Relaxed structures: P4/nmm TaMoN(001) on Pm-3m SrTiO3(100)

8 cells of TaMoN(001) on 5 of SrTiO3(100), with [1-10] along [012]; the film is strained by +0.4% and +0.4% in the plane and −0.1% along its normal. The learned potential PET-MAD placed the film on the substrate, for up to three pairs of terminations. DFT then relaxed up to 6 Å on each side of the interface, with the rest of the substrate held and the rest of the film rigid, and the same atoms of each slab alone.

The interface (32 Mo, 32 N, 75 O, 25 Sr, 32 Ta and 25 Ti atoms), relaxed in r2SCAN+rVV10:
221
Lattice="3.902 7.804 0 -7.804 3.902 0 0 0 48" pbc="T T F"
O -1.954 1.948 7.333
O -5.856 5.85 7.333
O -1.954 5.85 7.333
O 1.948 5.85 7.333
O -1.954 9.752 7.333
Sr -7.8 3.904 7.542
Sr -3.898 3.904 7.542
Sr 0.004 3.904 7.542
Sr -3.898 7.806 7.542
Sr 0.004 7.806 7.542
Ti -1.95 1.952 9.233
Ti -5.852 5.854 9.233
Ti -1.95 5.854 9.233
Ti 1.952 5.854 9.233
Ti -1.95 9.756 9.233
O -0.001 1.949 9.279
O -5.854 3.9 9.278
O -1.952 3.9 9.278
O 1.95 3.9 9.278
O -3.903 5.851 9.279
O -0.001 5.851 9.279
O -1.952 7.802 9.278
O 1.95 7.802 9.278
O -3.903 9.753 9.279
O -0.001 9.753 9.279
O -1.952 1.949 11.245
O -5.854 5.851 11.245
O -1.952 5.851 11.245
O 1.95 5.851 11.245
O -1.952 9.753 11.245
Sr -7.802 3.903 11.287
Sr -3.9 3.903 11.287
Sr 0.002 3.903 11.287
Sr -3.9 7.805 11.287
Sr 0.002 7.805 11.287
O -3.902 1.951 13.18
Ti -1.951 1.951 13.18
O 0 1.951 13.18
O -5.853 3.902 13.18
O -1.951 3.902 13.18
O 1.951 3.902 13.18
Ti -5.853 5.853 13.18
O -3.902 5.853 13.18
Ti -1.951 5.853 13.18
O 0 5.853 13.18
Ti 1.951 5.853 13.18
O -1.951 7.804 13.18
O 1.951 7.804 13.18
O -3.902 9.755 13.18
Ti -1.951 9.755 13.18
Sr 0 0 15.13
O -1.951 1.951 15.13
Sr -3.902 3.902 15.13
Sr 0 3.902 15.13
O -5.853 5.853 15.13
O -1.951 5.853 15.13
O 1.951 5.853 15.13
Sr -3.902 7.804 15.13
Sr 0 7.804 15.13
O -1.951 9.755 15.13
O -3.902 1.951 17.081
Ti -1.951 1.951 17.081
O 0 1.951 17.081
O -5.853 3.902 17.081
O -1.951 3.902 17.081
O 1.951 3.902 17.081
Ti -5.853 5.853 17.081
O -3.902 5.853 17.081
Ti -1.951 5.853 17.081
O 0 5.853 17.081
Ti 1.951 5.853 17.081
O -1.951 7.804 17.081
O 1.951 7.804 17.081
O -3.902 9.755 17.081
Ti -1.951 9.755 17.081
Sr 0 0 19.032
O -1.951 1.951 19.032
Sr -3.902 3.902 19.032
Sr 0 3.902 19.032
O -5.853 5.853 19.032
O -1.951 5.853 19.032
O 1.951 5.853 19.032
Sr -3.902 7.804 19.032
Sr 0 7.804 19.032
O -1.951 9.755 19.032
Ti -1.968 1.901 20.939
O -0.03 5.804 20.914
Ti -5.823 5.857 20.894
Ti -1.93 5.886 20.945
Ti 1.889 5.866 20.928
O 1.982 7.767 20.936
Ti -1.919 9.739 20.938
O -3.872 1.945 21.03
O 0.022 1.956 20.962
O -5.837 3.916 20.956
O -3.897 5.843 20.984
O -5.82 7.8 20.989
O -1.951 7.832 21.005
O -1.963 3.89 21.117
O -3.902 9.743 21.103
Sr -7.741 3.906 22.631
Sr 0.025 3.797 22.695
Sr -3.896 3.936 22.795
Sr -3.945 7.795 22.795
O -1.729 1.56 23.065
O 1.478 5.739 23.078
O -5.797 5.897 23.1
O -2.084 6.141 23.073
O -1.737 10.016 23.067
Sr -0.105 7.946 23.482
O -1.83 3.796 24.204
O -4.079 9.814 24.18
Ti -2.04 5.427 24.77
Ti 1.873 5.696 24.846
Ti -2.443 10.118 24.776
Ti -1.506 1.854 24.871
Ti -5.772 5.996 24.99
O 0.235 2.81 25.181
O -6.542 4.186 25.208
O -3.921 5.284 25.195
O -0.357 6.035 25.237
O 2.033 7.49 25.237
O -5.104 7.817 25.167
O -1.745 8.594 25.349
O -3.171 2.051 25.361
N -0.88 1.275 27.086
N -1.818 4.151 27.066
N 1.205 5.136 27.066
N -5.729 6.06 27.126
N -3.743 9.962 27.059
N -4.803 3.13 27.172
N -2.767 6.986 27.152
N 0.153 8.024 27.256
Ta -2.911 2.192 27.425
Ta 0.119 3.154 27.352
Ta -6.684 4.101 27.388
Ta -3.77 5.095 27.383
Ta -0.733 6.088 27.393
Ta 2.099 7.162 27.399
Ta -4.723 8.013 27.358
Ta -1.793 8.89 27.416
Mo -1.806 4.137 29.246
Mo 1.138 5.103 29.24
Mo -3.762 9.976 29.243
Mo -0.837 1.22 29.257
Mo -4.756 3.156 29.304
Mo -5.72 6.083 29.253
Mo -2.788 7.034 29.287
Mo 0.143 8.023 29.355
Mo -2.779 2.186 30.781
Mo 0.143 3.16 30.765
Mo -6.697 4.133 30.771
Mo -3.765 5.102 30.774
Mo -0.834 6.068 30.779
Mo 2.102 7.049 30.775
Mo -4.737 8.03 30.768
Mo -1.821 9.007 30.784
Ta -0.835 1.202 32.611
Ta -4.737 3.153 32.611
Ta -1.811 4.128 32.611
Ta 1.116 5.104 32.611
Ta -5.713 6.079 32.611
Ta -2.786 7.055 32.611
Ta 0.14 8.03 32.611
Ta -3.762 9.981 32.611
N -2.786 2.177 32.946
N 0.14 3.152 32.946
N -6.688 4.128 32.946
N -3.762 5.104 32.946
N -0.835 6.079 32.946
N 2.091 7.054 32.946
N -4.737 8.03 32.946
N -1.811 9.005 32.946
N -0.836 1.202 34.865
N -4.738 3.152 34.865
N -1.812 4.128 34.865
N 1.115 5.103 34.865
N -5.713 6.079 34.865
N -2.787 7.054 34.865
N 0.139 8.03 34.865
N -3.763 9.981 34.865
Ta -2.787 2.177 35.2
Ta 0.14 3.152 35.2
Ta -6.689 4.128 35.2
Ta -3.763 5.103 35.2
Ta -0.836 6.079 35.2
Ta 2.091 7.054 35.2
Ta -4.738 8.03 35.2
Ta -1.812 9.005 35.2
Mo -0.843 1.196 37.034
Mo -4.745 3.147 37.034
Mo -1.818 4.123 37.034
Mo 1.108 5.098 37.034
Mo -5.72 6.074 37.034
Mo -2.794 7.049 37.034
Mo 0.133 8.025 37.034
Mo -3.769 9.976 37.034
Mo -2.792 2.172 38.515
Mo 0.135 3.148 38.515
Mo -6.694 4.123 38.515
Mo -3.767 5.099 38.515
Mo -0.841 6.074 38.515
Mo 2.086 7.05 38.515
Mo -4.743 8.025 38.515
Mo -1.816 9.001 38.515
Ta -0.837 1.197 40.34
Ta -4.739 3.148 40.34
Ta -1.813 4.123 40.34
Ta 1.114 5.099 40.34
Ta -5.715 6.074 40.34
Ta -2.788 7.05 40.34
Ta 0.138 8.025 40.34
Ta -3.764 9.976 40.34
N -2.789 2.171 40.702
N 0.137 3.147 40.702
N -6.691 4.122 40.702
N -3.765 5.098 40.702
N -0.838 6.073 40.702
N 2.088 7.048 40.702
N -4.74 8.024 40.702
N -1.814 8.999 40.702

The strained slab of P4/nmm TaMoN(001) alone (32 Mo, 32 N and 32 Ta atoms), relaxed in r2SCAN+rVV10:
96
Lattice="3.902 7.804 0 -7.804 3.902 0 0 0 26.88" pbc="T T F"
N -0.827 1.204 6.634
N -4.729 3.155 6.634
N -1.803 4.13 6.634
N 1.124 5.106 6.634
N -5.705 6.081 6.634
N -2.778 7.057 6.634
N 0.149 8.032 6.634
N -3.754 9.983 6.634
Ta -2.777 2.18 7.019
Ta 0.149 3.155 7.019
Ta -6.679 4.131 7.019
Ta -3.753 5.106 7.019
Ta -0.827 6.082 7.019
Ta 2.1 7.057 7.019
Ta -4.729 8.033 7.019
Ta -1.802 9.008 7.019
Mo -0.827 1.204 8.823
Mo -4.729 3.155 8.823
Mo -1.802 4.131 8.823
Mo 1.124 5.106 8.823
Mo -5.705 6.082 8.823
Mo -2.778 7.057 8.823
Mo 0.149 8.033 8.823
Mo -3.753 9.984 8.823
Mo -2.778 2.18 10.316
Mo 0.149 3.156 10.316
Mo -6.68 4.131 10.316
Mo -3.753 5.107 10.316
Mo -0.827 6.082 10.316
Mo 2.1 7.058 10.316
Mo -4.729 8.033 10.316
Mo -1.802 9.009 10.316
Ta -0.828 1.204 12.146
Ta -4.73 3.155 12.146
Ta -1.804 4.131 12.146
Ta 1.123 5.106 12.146
Ta -5.706 6.082 12.146
Ta -2.779 7.057 12.146
Ta 0.147 8.033 12.146
Ta -3.755 9.984 12.146
N -2.78 2.179 12.481
N 0.147 3.155 12.481
N -6.681 4.13 12.481
N -3.755 5.106 12.481
N -0.829 6.081 12.481
N 2.098 7.057 12.481
N -4.731 8.032 12.481
N -1.804 9.008 12.481
N -0.829 1.204 14.4
N -4.731 3.155 14.4
N -1.805 4.13 14.4
N 1.122 5.106 14.4
N -5.707 6.081 14.4
N -2.78 7.057 14.4
N 0.146 8.032 14.4
N -3.756 9.983 14.4
Ta -2.78 2.179 14.736
Ta 0.146 3.155 14.736
Ta -6.682 4.13 14.736
Ta -3.756 5.106 14.736
Ta -0.829 6.081 14.736
Ta 2.097 7.057 14.736
Ta -4.731 8.032 14.736
Ta -1.805 9.008 14.736
Mo -0.836 1.199 16.569
Mo -4.738 3.15 16.569
Mo -1.811 4.125 16.569
Mo 1.115 5.101 16.569
Mo -5.713 6.076 16.569
Mo -2.787 7.052 16.569
Mo 0.14 8.027 16.569
Mo -3.762 9.978 16.569
Mo -2.785 2.175 18.05
Mo 0.142 3.15 18.05
Mo -6.687 4.126 18.05
Mo -3.76 5.101 18.05
Mo -0.834 6.077 18.05
Mo 2.093 7.052 18.05
Mo -4.736 8.028 18.05
Mo -1.809 9.003 18.05
Ta -0.83 1.199 19.875
Ta -4.732 3.15 19.875
Ta -1.806 4.126 19.875
Ta 1.121 5.101 19.875
Ta -5.708 6.077 19.875
Ta -2.781 7.052 19.875
Ta 0.145 8.028 19.875
Ta -3.757 9.979 19.875
N -2.782 2.173 20.237
N 0.144 3.149 20.237
N -6.684 4.124 20.237
N -3.758 5.1 20.237
N -0.831 6.075 20.237
N 2.095 7.051 20.237
N -4.733 8.026 20.237
N -1.807 9.002 20.237

The interface (32 Mo, 32 N, 75 O, 25 Sr, 32 Ta and 25 Ti atoms), relaxed in r2SCAN+rVV10:
221
Lattice="3.902 7.804 0 -7.804 3.902 0 0 0 48" pbc="T T F"
O -3.856 1.979 7.141
O 0.046 1.979 7.141
O -5.815 3.936 7.135
O -1.913 3.936 7.135
O -3.856 5.881 7.141
O 0.046 5.881 7.141
O -5.815 7.838 7.135
O -1.913 7.838 7.135
O 1.989 7.838 7.135
O -3.856 9.783 7.141
Ti -2.012 1.905 7.229
Ti -5.914 5.807 7.229
Ti -2.012 5.807 7.229
Ti 1.89 5.807 7.229
Ti -2.012 9.709 7.229
Sr -3.937 3.886 8.969
Sr -0.035 3.886 8.969
Sr -3.937 7.788 8.969
Sr -0.035 7.788 8.969
Sr 3.867 7.788 8.969
O -1.932 1.957 9.069
O -5.834 5.859 9.069
O -1.932 5.859 9.069
O 1.97 5.859 9.069
O -1.932 9.761 9.069
Ti -1.994 1.948 11.037
O -3.88 1.952 11.019
O 0.022 1.952 11.019
O -5.825 3.902 11.02
O -1.923 3.902 11.02
Ti -5.896 5.85 11.037
Ti -1.994 5.85 11.037
Ti 1.908 5.85 11.037
O -3.88 5.854 11.019
O 0.022 5.854 11.019
O -5.825 7.804 11.02
O -1.923 7.804 11.02
O 1.979 7.804 11.02
O -3.88 9.755 11.019
Ti -1.994 9.752 11.037
Sr 0 0 12.959
O -1.951 1.951 12.959
Sr -3.902 3.902 12.959
Sr 0 3.902 12.959
O -5.853 5.853 12.959
O -1.951 5.853 12.959
O 1.951 5.853 12.959
Sr -3.902 7.804 12.959
Sr 0 7.804 12.959
O -1.951 9.755 12.959
O -3.902 1.951 14.91
Ti -1.951 1.951 14.91
O 0 1.951 14.91
O -5.853 3.902 14.91
O -1.951 3.902 14.91
O 1.951 3.902 14.91
Ti -5.853 5.853 14.91
O -3.902 5.853 14.91
Ti -1.951 5.853 14.91
O 0 5.853 14.91
Ti 1.951 5.853 14.91
O -1.951 7.804 14.91
O 1.951 7.804 14.91
O -3.902 9.755 14.91
Ti -1.951 9.755 14.91
Sr 0 0 16.861
O -1.951 1.951 16.861
Sr -3.902 3.902 16.861
Sr 0 3.902 16.861
O -5.853 5.853 16.861
O -1.951 5.853 16.861
O 1.951 5.853 16.861
Sr -3.902 7.804 16.861
Sr 0 7.804 16.861
O -1.951 9.755 16.861
O -3.902 1.951 18.812
Ti -1.951 1.951 18.812
O 0 1.951 18.812
O -5.853 3.902 18.812
O -1.951 3.902 18.812
O 1.951 3.902 18.812
Ti -5.853 5.853 18.812
O -3.902 5.853 18.812
Ti -1.951 5.853 18.812
O 0 5.853 18.812
Ti 1.951 5.853 18.812
O -1.951 7.804 18.812
O 1.951 7.804 18.812
O -3.902 9.755 18.812
Ti -1.951 9.755 18.812
Sr 0.01 3.82 20.721
Sr -7.76 3.937 20.737
Sr -3.947 3.872 20.735
Sr -3.9 7.803 20.718
Sr -0.008 7.892 20.721
O -1.948 1.969 20.769
O -1.954 5.827 20.791
O 1.969 5.85 20.782
O -5.818 5.861 20.8
O -2.006 9.752 20.795
Ti -1.933 5.834 22.611
Ti 1.954 5.876 22.598
O -3.929 1.983 22.687
O -1.978 7.741 22.733
O 1.937 7.801 22.695
O 0.004 1.947 22.763
Ti -1.959 1.958 22.774
O -1.917 3.913 22.773
O -3.833 5.803 22.85
O 0.016 5.851 22.756
O -5.813 7.871 22.766
O -3.954 9.795 22.846
Ti -1.96 9.769 22.846
O -5.861 3.9 22.867
Ti -5.847 5.837 22.859
Sr -3.764 3.837 24.547
Sr 0.093 3.994 24.505
Sr -3.863 7.79 24.503
Sr -0.055 7.753 24.491
Sr 3.701 7.846 24.554
O -2.074 1.91 24.658
O -5.793 6.055 24.674
O -1.978 9.519 24.691
O -1.615 5.662 25.17
O 1.783 6.225 25.174
N 0.594 4.443 27.122
N -0.322 7.529 27.1
N -2.342 3.563 27.184
Ta -1.404 5.561 27.227
Ta 1.648 6.405 27.234
N -3.364 6.535 27.173
N 2.653 8.414 27.184
N -4.177 9.381 27.179
N -5.179 2.646 27.256
N -6.222 5.471 27.321
Ta -3.204 1.607 27.543
Ta -2.247 8.5 27.53
Ta -0.371 2.569 27.618
Ta -5.269 7.426 27.605
Ta -4.259 4.567 27.697
Ta -3.253 11.343 27.694
Mo 0.611 4.564 29.33
Mo -0.331 7.44 29.301
Mo -2.285 3.574 29.373
Mo -3.248 6.504 29.366
Mo 2.564 8.414 29.376
Mo -4.258 9.401 29.366
Mo -1.301 10.369 29.42
Mo -6.207 5.519 29.458
Mo -0.352 2.593 30.868
Mo -4.231 4.54 30.883
Mo -1.309 5.516 30.853
Mo 1.597 6.486 30.853
Mo -5.223 7.478 30.866
Mo -2.287 8.424 30.859
Mo 0.632 9.4 30.861
Mo -3.279 11.352 30.884
Ta -2.297 3.556 32.699
Ta 0.629 4.532 32.699
Ta -6.199 5.507 32.699
Ta -3.273 6.483 32.699
Ta -0.346 7.458 32.699
Ta 2.58 8.434 32.699
Ta -4.248 9.409 32.699
Ta -1.322 10.385 32.699
N -0.347 2.58 33.034
N -4.249 4.531 33.034
N -1.322 5.507 33.034
N 1.604 6.482 33.034
N -5.224 7.458 33.034
N -2.298 8.433 33.034
N 0.629 9.409 33.034
N -3.273 11.36 33.034
N -2.298 3.556 34.953
N 0.628 4.531 34.953
N -6.2 5.507 34.953
N -3.274 6.482 34.953
N -0.347 7.458 34.953
N 2.579 8.433 34.953
N -4.249 9.409 34.953
N -1.323 10.384 34.953
Ta -0.347 2.58 35.289
Ta -4.249 4.531 35.289
Ta -1.323 5.507 35.289
Ta 1.604 6.482 35.289
Ta -5.225 7.458 35.289
Ta -2.298 8.433 35.289
Ta 0.628 9.409 35.289
Ta -3.274 11.36 35.289
Mo -2.305 3.551 37.122
Mo 0.622 4.526 37.122
Mo -6.207 5.502 37.122
Mo -3.28 6.477 37.122
Mo -0.354 7.453 37.122
Mo 2.573 8.428 37.122
Mo -4.256 9.404 37.122
Mo -1.329 10.379 37.122
Mo -0.352 2.576 38.603
Mo -4.254 4.527 38.603
Mo -1.328 5.502 38.603
Mo 1.599 6.478 38.603
Mo -5.23 7.453 38.603
Mo -2.303 8.429 38.603
Mo 0.623 9.404 38.603
Mo -3.279 11.355 38.603
Ta -2.299 3.551 40.428
Ta 0.627 4.527 40.428
Ta -6.201 5.502 40.428
Ta -3.275 6.478 40.428
Ta -0.348 7.453 40.428
Ta 2.578 8.429 40.428
Ta -4.25 9.404 40.428
Ta -1.324 10.38 40.428
N -0.35 2.574 40.79
N -4.252 4.525 40.79
N -1.325 5.501 40.79
N 1.601 6.476 40.79
N -5.227 7.452 40.79
N -2.3 8.427 40.79
N 0.626 9.403 40.79
N -3.276 11.354 40.79
